Relaxed crystal structures

NdRu2BeC (Cmcm), relaxed in r2SCAN:
{"group": "Cmcm", "cell": {"a": 3.917, "b": 10.534, "c": 7.125}, "sites": [["Nd", "4c", 0, 0.4553, 0.25], ["Ru", "8f", 0, 0.1748, 0.0573], ["Be", "4c", 0, 0.7297, 0.25], ["C", "4a", 0, 0, 0]]}

Be2C (Fm-3m), relaxed in LDA:
{"group": "Fm-3m", "cell": {"a": 4.268}, "sites": [["C", "4a", 0, 0, 0], ["Be", "8c", 0.25, 0.25, 0.25]]}

MoBe2C2 (P63/mmc), relaxed in r2SCAN:
{"group": "P6_3/mmc", "cell": {"a": 2.997, "c": 10.394}, "sites": [["Mo", "2b", 0, 0, 0.25], ["C", "4f", "1/3", "2/3", 0.1165], ["Be", "4f", "1/3", "2/3", 0.937]]}

Mo2Be2C3 (P63/mmc), relaxed in r2SCAN:
{"group": "P6_3/mmc", "cell": {"a": 2.971, "c": 15.973}, "sites": [["Mo", "4e", 0, 0, 0.1629], ["C", "2c", "1/3", "2/3", 0.25], ["C", "4f", "1/3", "2/3", 0.0762], ["Be", "4f", "1/3", "2/3", 0.9586]]}

Mo6Be2C7 (R-3m), relaxed in r2SCAN:
{"group": "R-3m", "cell": {"a": 2.943, "c": 57.328}, "sites": [["C", "3a", 0, 0, 0], ["C", "6c", 0, 0, 0.048], ["C", "6c", 0, 0, 0.0967], ["C", "6c", 0, 0, 0.1454], ["Be", "6c", 0, 0, 0.1782], ["Mo", "6c", 0, 0, 0.3568], ["Mo", "6c", 0, 0, 0.4056], ["Mo", "6c", 0, 0, 0.4545]]}

Ru2Be3 (P4/mbm), relaxed in r2SCAN:
{"group": "P4/mbm", "cell": {"a": 5.672, "c": 3.089}, "sites": [["Ru", "4h", 0.1761, 0.6761, 0.5], ["Be", "4g", 0.3744, 0.8744, 0], ["Be", "2a", 0, 0, 0]]}

Mo3BeC4 (R-3m), relaxed in r2SCAN:
{"group": "R-3m", "cell": {"a": 2.947, "c": 61.284}, "sites": [["C", "6c", 0, 0, 0.011], ["C", "6c", 0, 0, 0.0555], ["C", "6c", 0, 0, 0.1011], ["C", "6c", 0, 0, 0.1468], ["Be", "6c", 0, 0, 0.1775], ["Mo", "6c", 0, 0, 0.366], ["Mo", "6c", 0, 0, 0.4118], ["Mo", "6c", 0, 0, 0.4575]]}

Mo6Be2C7 (R3m), relaxed in r2SCAN:
{"group": "R3m", "cell": {"a": 2.94, "c": 57.474}, "sites": [["C", "3a", 0, 0, 0], ["C", "3a", 0, 0, 0.0479], ["C", "3a", 0, 0, 0.0959], ["C", "3a", 0, 0, 0.1446], ["C", "3a", 0, 0, 0.1934], ["C", "3a", 0, 0, 0.2422], ["C", "3a", 0, 0, 0.2908], ["Be", "3a", 0, 0, 0.3236], ["Be", "3a", 0, 0, 0.9673], ["Mo", "3a", 0, 0, 0.691], ["Mo", "3a", 0, 0, 0.4047], ["Mo", "3a", 0, 0, 0.4535], ["Mo", "3a", 0, 0, 0.5024], ["Mo", "3a", 0, 0, 0.5513], ["Mo", "3a", 0, 0, 0.6]]}
